Relaxed structures from a DFT study of the aqueous cleavage of the Si-N bond of Si(OH)-NH at a corner of the cage Si4(NH)6, whose other corners bear H (a cluster model of silicon nitride) by H3PO4; 3 further explicit waters

They can include metastable forms and fragments. Learned potentials proposed many of the starting structures.

The reactants' complex (19 H, 6 N, 8 O, 1 P and 4 Si atoms, singlet), relaxed in B3LYP-D4 in a continuum of water:
38
pbc="F F F"
O -1.281 2.333 1.801
Si -1.066 0.753 1.681
N 0.7 0.375 1.31
Si 1.091 -1.458 1.324
N 0.521 -2.039 2.83
Si -1.177 -1.779 3.184
N -2.038 -2.424 1.823
Si -1.626 -1.802 0.26
N 0.082 -2.032 0.066
N -1.854 -0.054 0.364
N -1.459 -0.057 3.13
O -0.076 3.258 -2.03
P 0.203 1.796 -2.237
O 0.612 1.614 -3.759
O -1.146 0.935 -2.146
O 1.23 1.183 -1.304
O -0.064 4.162 0.452
O 2.197 -1.221 -2.019
O 1.084 -0.886 -4.457
H -0.788 3.035 1.254
H 1.3 0.88 1.977
H 2.535 -1.586 1.113
H 1.178 -1.979 3.612
H -1.547 -2.365 4.48
H -2.146 -3.442 1.854
H -2.413 -2.381 -0.837
H 0.487 -1.92 -0.868
H -2.845 0.209 0.321
H -1.281 0.448 4
H 0.94 0.753 0.353
H 0.786 0.666 -4.053
H -1.369 0.607 -1.227
H 0.861 4.239 0.735
H -0.027 3.842 -0.497
H 1.933 -0.303 -1.741
H 3.16 -1.259 -1.924
H 1.586 -1.139 -3.639
H 1.719 -0.96 -5.186

The products' complex (19 H, 6 N, 8 O, 1 P and 4 Si atoms, singlet), relaxed in B3LYP-D4 in a continuum of water:
38
pbc="F F F"
O 1.718 2.799 1.589
Si 1.048 1.362 1.145
N 1.758 -0.017 1.865
Si 1.091 -1.27 2.851
N -0.406 -0.612 3.409
Si -1.448 -0.048 2.149
N -1.609 -1.386 1.042
Si -0.666 -2.803 0.912
N 0.694 -2.697 1.932
N -0.126 -2.87 -0.84
N -0.628 1.297 1.445
O 1.421 1.394 -0.468
P 1.042 0.485 -1.728
O 1.81 1.221 -2.907
O -0.454 0.567 -1.933
O 1.631 -0.886 -1.576
O 0.847 3.655 -3.282
O -2.11 -1.513 -2.344
O -1.397 3.091 -1.81
H 1.637 3.054 2.52
H 2.68 -0.239 1.482
H 2.016 -1.68 3.922
H -0.865 -1.171 4.131
H -2.777 0.384 2.619
H -2.271 -1.244 0.275
H -1.397 -4.077 1.048
H 1.297 -3.518 2.01
H -0.916 -2.638 -1.484
H -1.196 2.068 1.095
H 0.244 -3.788 -1.115
H 1.481 2.159 -3.078
H -1.119 2.138 -1.789
H 1.397 4.325 -2.846
H 0.61 -2.146 -1.066
H -2.211 -1.658 -3.296
H -1.515 -0.722 -2.26
H 0.026 3.591 -2.729
H -1.338 3.39 -0.89

An intermediate (19 H, 6 N, 8 O, 1 P and 4 Si atoms, singlet), relaxed in B3LYP-D4 in a continuum of water:
38
pbc="F F F"
O 1.344 -0.652 -2.206
Si 0.897 -0.375 -0.622
N 1.741 -1.045 0.744
Si 0.888 -1.701 2.096
N -0.464 -0.62 2.421
Si -1.602 -0.372 1.109
N -2.198 -1.953 0.719
Si -0.976 -3.107 0.351
N 0.136 -3.207 1.66
N -0.026 -2.301 -0.941
N -0.693 0.261 -0.232
O 1.775 1.159 -0.606
P 1.73 2.69 -0.404
O 1.972 3.003 1.115
O 0.234 3.149 -0.651
O 2.725 3.405 -1.243
O -2.069 0.368 -2.686
O 0.534 1.941 2.968
O -0.728 2.73 -3.021
H 1.877 0.069 -2.572
H 2.54 -0.468 1.015
H 1.772 -1.841 3.265
H -0.946 -0.877 3.289
H -2.682 0.556 1.482
H -3.061 -2.012 0.175
H -1.505 -4.411 -0.08
H 0.719 -4.046 1.691
H -0.585 -2.149 -1.787
H -0.68 1.286 -0.212
H 0.772 -2.871 -1.238
H 1.369 2.549 1.802
H -0.118 3.004 -1.597
H -1.76 -0.351 -3.257
H -1.64 0.2 -1.806
H -0.25 2.483 3.15
H 0.182 1.026 2.779
H -0.021 2.62 -3.675
H -1.204 1.859 -2.996

A reactant or product on its own (13 H, 6 N, 5 O, 1 P and 4 Si atoms, singlet), relaxed in B3LYP-D4 in a continuum of water:
29
pbc="F F F"
N -0.85 0.997 2.47
Si 0.892 0.483 2.149
N 0.916 -1.201 1.909
Si 1.261 -1.953 0.375
N 2.48 -0.984 -0.373
Si 1.979 0.625 -0.763
N 1.371 1.296 0.73
N 0.755 0.442 -1.963
Si -0.427 -0.786 -1.988
O -0.574 -1.485 -3.473
O -1.969 -0.204 -1.824
P -2.783 0.618 -0.717
O -2.564 0.004 0.636
O -2.017 2.04 -0.654
O -4.176 0.785 -1.223
N -0.073 -1.876 -0.72
H -0.961 2.02 2.496
H -1.194 0.651 3.375
H 1.557 0.918 3.391
H 0.697 -1.796 2.71
H 1.665 -3.344 0.648
H 3.395 -1.05 0.077
H 3.056 1.483 -1.288
H 1.168 2.299 0.717
H 0.69 1.161 -2.685
H 0.221 -1.9 -3.841
H -2.123 2.577 -1.456
H -1.517 0.629 1.725
H -0.874 -2.448 -0.442
